Relaxed structures from a DFT study of MoO(CH2CHCH2) adsorbed on Mo(110)

They can include metastable forms and reference structures, such as a clean host or a free molecule. Learned potentials proposed many of the starting structures, and made any amorphous part.

A slab (C3H5Mo65O), relaxed in rev-vdW-DF2 with the first 32 atoms held:
74
Lattice="10.9074 0 0 -3.6358 10.2836 0 0 0 25" pbc="T T F"
Mo 0 0 6
Mo 2.727 0 6
Mo 5.454 0 6
Mo 8.181 0 6
Mo -0.909 2.571 6
Mo 1.818 2.571 6
Mo 4.545 2.571 6
Mo 7.272 2.571 6
Mo -1.818 5.142 6
Mo 0.909 5.142 6
Mo 3.636 5.142 6
Mo 6.363 5.142 6
Mo -2.727 7.713 6
Mo 0 7.713 6
Mo 2.727 7.713 6
Mo 5.454 7.713 6
Mo 0.909 1.285 8.226
Mo 3.636 1.285 8.226
Mo 6.363 1.285 8.226
Mo 9.089 1.285 8.226
Mo 0 3.856 8.226
Mo 2.727 3.856 8.226
Mo 5.454 3.856 8.226
Mo 8.181 3.856 8.226
Mo -0.909 6.427 8.226
Mo 1.818 6.427 8.226
Mo 4.545 6.427 8.226
Mo 7.272 6.427 8.226
Mo -1.818 8.998 8.226
Mo 0.909 8.998 8.226
Mo 3.636 8.998 8.226
Mo 6.363 8.998 8.226
Mo -0.909 2.582 10.445
Mo 1.845 2.593 10.438
Mo 2.728 7.696 10.443
Mo 5.434 7.684 10.44
Mo -0.005 0.011 10.467
Mo 2.735 0.011 10.476
Mo 5.464 0.001 10.476
Mo 4.554 2.564 10.454
Mo 7.285 2.554 10.48
Mo 0.904 5.146 10.466
Mo 3.639 5.138 10.465
Mo 6.366 5.129 10.467
Mo 9.086 5.136 10.459
Mo 0.001 7.713 10.459
Mo 8.181 7.706 10.461
Mo 4.555 10.273 10.484
Mo 6.276 1.316 12.631
Mo 0.861 1.413 12.569
Mo 5.438 3.842 12.608
Mo 8.188 3.833 12.602
Mo -0.024 3.872 12.608
Mo 2.739 3.869 12.57
Mo 1.838 6.433 12.604
Mo 4.578 6.45 12.59
Mo 7.305 6.411 12.621
Mo -0.918 6.455 12.618
Mo 0.975 8.935 12.578
Mo 3.612 1.219 12.69
Mo 6.426 8.946 12.659
Mo -1.722 8.964 12.691
Mo 3.687 9.003 12.652
Mo 9.068 1.246 12.796
O 1.991 0.313 13.995
C 7.531 0.416 14.365
Mo 0.008 0.015 14.515
H 3.647 9.621 14.65
H 6.64 1.023 14.723
C 8.743 0.828 15.142
H 8.739 1.872 15.477
C 5.778 10.165 16.027
H 5.334 9.169 16.142
H 9.811 0.303 16.96

A slab (C3H5Mo65O), relaxed in rev-vdW-DF2 with the first 32 atoms held:
74
Lattice="10.9074 0 0 -3.6358 10.2836 0 0 0 25" pbc="T T F"
Mo 0 0 6
Mo 2.727 0 6
Mo 5.454 0 6
Mo 8.181 0 6
Mo -0.909 2.571 6
Mo 1.818 2.571 6
Mo 4.545 2.571 6
Mo 7.272 2.571 6
Mo -1.818 5.142 6
Mo 0.909 5.142 6
Mo 3.636 5.142 6
Mo 6.363 5.142 6
Mo -2.727 7.713 6
Mo 0 7.713 6
Mo 2.727 7.713 6
Mo 5.454 7.713 6
Mo 0.909 1.285 8.226
Mo 3.636 1.285 8.226
Mo 6.363 1.285 8.226
Mo 9.089 1.285 8.226
Mo 0 3.856 8.226
Mo 2.727 3.856 8.226
Mo 5.454 3.856 8.226
Mo 8.181 3.856 8.226
Mo -0.909 6.427 8.226
Mo 1.818 6.427 8.226
Mo 4.545 6.427 8.226
Mo 7.272 6.427 8.226
Mo -1.818 8.998 8.226
Mo 0.909 8.998 8.226
Mo 3.636 8.998 8.226
Mo 6.363 8.998 8.226
Mo 8.197 0.021 10.437
Mo 0.875 5.121 10.427
Mo 3.633 5.127 10.449
Mo -0.004 0.013 10.45
Mo 2.728 -0.001 10.463
Mo 5.457 0.002 10.468
Mo 1.82 2.567 10.466
Mo 4.552 2.57 10.466
Mo 7.276 2.576 10.46
Mo 9.993 2.575 10.464
Mo 6.355 5.134 10.463
Mo 9.063 5.16 10.469
Mo 0.004 7.699 10.477
Mo 2.735 7.703 10.461
Mo 5.461 7.713 10.492
Mo 8.178 7.708 10.471
Mo 0.892 1.298 12.606
Mo 3.648 1.259 12.627
Mo 6.348 1.281 12.618
Mo 9.065 1.271 12.597
Mo 2.731 3.827 12.6
Mo 5.457 3.842 12.591
Mo -0.001 3.857 12.572
Mo 8.192 3.871 12.594
Mo 1.876 6.33 12.588
Mo 6.318 9.028 12.639
Mo -1.848 9.076 12.565
Mo -0.86 6.479 12.685
Mo 7.326 6.482 12.717
Mo 3.6 8.997 12.659
Mo 0.808 9.053 12.702
Mo 4.595 6.378 12.762
O 0.704 7.412 14.013
Mo 2.699 7.633 14.499
C 6.888 7.741 14.573
H 6.31 8.706 14.729
C 6.033 6.562 14.776
C 4.596 6.671 15.049
H 6.511 5.68 15.219
H 7.801 7.791 15.179
H 4.394 7.695 15.557
H 4.216 5.841 15.671

A slab (C3H5Mo65O), relaxed in rev-vdW-DF2 with the first 32 atoms held:
74
Lattice="10.9074 0 0 -3.6358 10.2836 0 0 0 25" pbc="T T F"
Mo 0 0 6
Mo 2.727 0 6
Mo 5.454 0 6
Mo 8.181 0 6
Mo -0.909 2.571 6
Mo 1.818 2.571 6
Mo 4.545 2.571 6
Mo 7.272 2.571 6
Mo -1.818 5.142 6
Mo 0.909 5.142 6
Mo 3.636 5.142 6
Mo 6.363 5.142 6
Mo -2.727 7.713 6
Mo 0 7.713 6
Mo 2.727 7.713 6
Mo 5.454 7.713 6
Mo 0.909 1.285 8.226
Mo 3.636 1.285 8.226
Mo 6.363 1.285 8.226
Mo 9.089 1.285 8.226
Mo 0 3.856 8.226
Mo 2.727 3.856 8.226
Mo 5.454 3.856 8.226
Mo 8.181 3.856 8.226
Mo -0.909 6.427 8.226
Mo 1.818 6.427 8.226
Mo 4.545 6.427 8.226
Mo 7.272 6.427 8.226
Mo -1.818 8.998 8.226
Mo 0.909 8.998 8.226
Mo 3.636 8.998 8.226
Mo 6.363 8.998 8.226
Mo 2.74 0.021 10.428
Mo 1.83 2.605 10.445
Mo 6.359 5.129 10.448
Mo 4.546 10.245 10.441
Mo 1.817 10.282 10.45
Mo -0.886 2.582 10.471
Mo 4.554 2.577 10.455
Mo 7.278 2.586 10.463
Mo -1.811 5.139 10.501
Mo 3.64 5.147 10.476
Mo 0.913 5.153 10.453
Mo -0.009 7.706 10.46
Mo 2.718 7.706 10.459
Mo 5.456 7.683 10.455
Mo 8.16 7.716 10.476
Mo 7.25 10.274 10.482
Mo 1.005 1.242 12.646
Mo 3.689 1.288 12.608
Mo 6.296 1.288 12.604
Mo 8.961 1.292 12.617
Mo 2.709 3.837 12.58
Mo 5.496 3.873 12.611
Mo 1.761 6.41 12.603
Mo 4.543 6.435 12.573
Mo -1.734 9.001 12.594
Mo 0.931 8.984 12.598
Mo 3.652 8.992 12.586
Mo -0.031 3.802 12.719
Mo 8.113 3.893 12.674
Mo -0.901 6.401 12.65
Mo 7.312 6.496 12.67
Mo 6.308 9.066 12.847
O 9.498 2.875 14.017
C -2.193 7.555 14.395
Mo 10.446 1.043 14.521
H -1.635 8.541 14.589
C 7.246 7.778 14.65
H -1.701 6.857 15.099
C 6.745 9.119 15.071
H 6.719 6.957 15.162
H -3.303 9.718 15.539
H 5.896 9.046 15.765

A slab (C3H5Mo65O), relaxed in rev-vdW-DF2 with the first 32 atoms held:
74
Lattice="10.9074 0 0 -3.6358 10.2836 0 0 0 25" pbc="T T F"
Mo 0 0 6
Mo 2.727 0 6
Mo 5.454 0 6
Mo 8.181 0 6
Mo -0.909 2.571 6
Mo 1.818 2.571 6
Mo 4.545 2.571 6
Mo 7.272 2.571 6
Mo -1.818 5.142 6
Mo 0.909 5.142 6
Mo 3.636 5.142 6
Mo 6.363 5.142 6
Mo -2.727 7.713 6
Mo 0 7.713 6
Mo 2.727 7.713 6
Mo 5.454 7.713 6
Mo 0.909 1.285 8.226
Mo 3.636 1.285 8.226
Mo 6.363 1.285 8.226
Mo 9.089 1.285 8.226
Mo 0 3.856 8.226
Mo 2.727 3.856 8.226
Mo 5.454 3.856 8.226
Mo 8.181 3.856 8.226
Mo -0.909 6.427 8.226
Mo 1.818 6.427 8.226
Mo 4.545 6.427 8.226
Mo 7.272 6.427 8.226
Mo -1.818 8.998 8.226
Mo 0.909 8.998 8.226
Mo 3.636 8.998 8.226
Mo 6.363 8.998 8.226
Mo 2.721 0.019 10.45
Mo 1.833 2.58 10.448
Mo 0.916 5.18 10.431
Mo 5.437 7.711 10.443
Mo 4.53 10.256 10.441
Mo -0.896 2.563 10.466
Mo 4.545 2.567 10.458
Mo 7.265 2.574 10.471
Mo -1.802 5.15 10.49
Mo 3.641 5.141 10.468
Mo 6.362 5.142 10.459
Mo -0.018 7.729 10.46
Mo 2.722 7.716 10.463
Mo 8.177 7.718 10.463
Mo -3.634 10.279 10.48
Mo 1.81 10.281 10.472
Mo 3.615 1.288 12.604
Mo 6.34 1.313 12.62
Mo 0.112 3.813 12.591
Mo 2.754 3.84 12.604
Mo 5.483 3.852 12.634
Mo 1.814 6.433 12.567
Mo 4.533 6.445 12.603
Mo 7.175 6.453 12.565
Mo 0.914 8.975 12.6
Mo 3.646 9.034 12.598
Mo 6.346 9.046 12.645
Mo 9.044 1.339 12.655
Mo 8.084 3.937 12.716
Mo -0.952 6.351 12.705
Mo -1.781 8.919 12.681
Mo 0.954 1.218 12.789
O -1.291 4.582 14.011
Mo -0.841 2.599 14.485
C -3.036 9.734 14.518
H 6.85 9.236 14.649
C -1.924 8.828 14.877
C 0.562 0.869 14.982
H -2.231 7.875 15.32
H -1.096 9.301 15.417
H 10.458 0.985 15.538
H 1.365 1.127 15.688

A slab (C3H5Mo65O), relaxed in rev-vdW-DF2 with the first 32 atoms held:
74
Lattice="10.9074 0 0 -3.6358 10.2836 0 0 0 25" pbc="T T F"
Mo 0 0 6
Mo 2.727 0 6
Mo 5.454 0 6
Mo 8.181 0 6
Mo -0.909 2.571 6
Mo 1.818 2.571 6
Mo 4.545 2.571 6
Mo 7.272 2.571 6
Mo -1.818 5.142 6
Mo 0.909 5.142 6
Mo 3.636 5.142 6
Mo 6.363 5.142 6
Mo -2.727 7.713 6
Mo 0 7.713 6
Mo 2.727 7.713 6
Mo 5.454 7.713 6
Mo 0.909 1.285 8.226
Mo 3.636 1.285 8.226
Mo 6.363 1.285 8.226
Mo 9.089 1.285 8.226
Mo 0 3.856 8.226
Mo 2.727 3.856 8.226
Mo 5.454 3.856 8.226
Mo 8.181 3.856 8.226
Mo -0.909 6.427 8.226
Mo 1.818 6.427 8.226
Mo 4.545 6.427 8.226
Mo 7.272 6.427 8.226
Mo -1.818 8.998 8.226
Mo 0.909 8.998 8.226
Mo 3.636 8.998 8.226
Mo 6.363 8.998 8.226
Mo 7.273 2.588 10.445
Mo 0.898 5.109 10.444
Mo -0.01 7.69 10.43
Mo 5.452 7.747 10.441
Mo 2.736 0.004 10.47
Mo 8.171 0.028 10.451
Mo 10.905 0.005 10.459
Mo 1.815 2.556 10.454
Mo 4.536 2.578 10.506
Mo 9.992 2.567 10.47
Mo 3.61 5.125 10.471
Mo 6.359 5.131 10.465
Mo 9.079 5.14 10.455
Mo -2.728 7.717 10.455
Mo 2.749 7.713 10.467
Mo 1.827 10.279 10.476
Mo 0.92 1.31 12.608
Mo 6.387 1.292 12.608
Mo 9.093 1.275 12.594
Mo 0.013 3.875 12.578
Mo 8.15 3.864 12.61
Mo -0.96 6.447 12.612
Mo 4.661 6.428 12.611
Mo 7.337 6.421 12.608
Mo 1.702 6.473 12.646
Mo -1.859 9 12.587
Mo 6.323 9.01 12.58
Mo 0.867 9.052 12.624
Mo 3.549 1.295 12.69
Mo 5.515 3.839 12.674
Mo 2.751 3.903 12.729
Mo 3.605 8.902 12.813
O 4.125 4.842 14.02
Mo 3.162 6.661 14.517
C 2.299 10.041 14.466
C 0.8 10.126 14.533
H 6.417 0.764 14.688
H 4.116 0.9 14.773
C 3.09 8.918 15.029
H 0.294 9.472 15.26
H 2.372 8.224 15.591
H 3.923 9.216 15.68
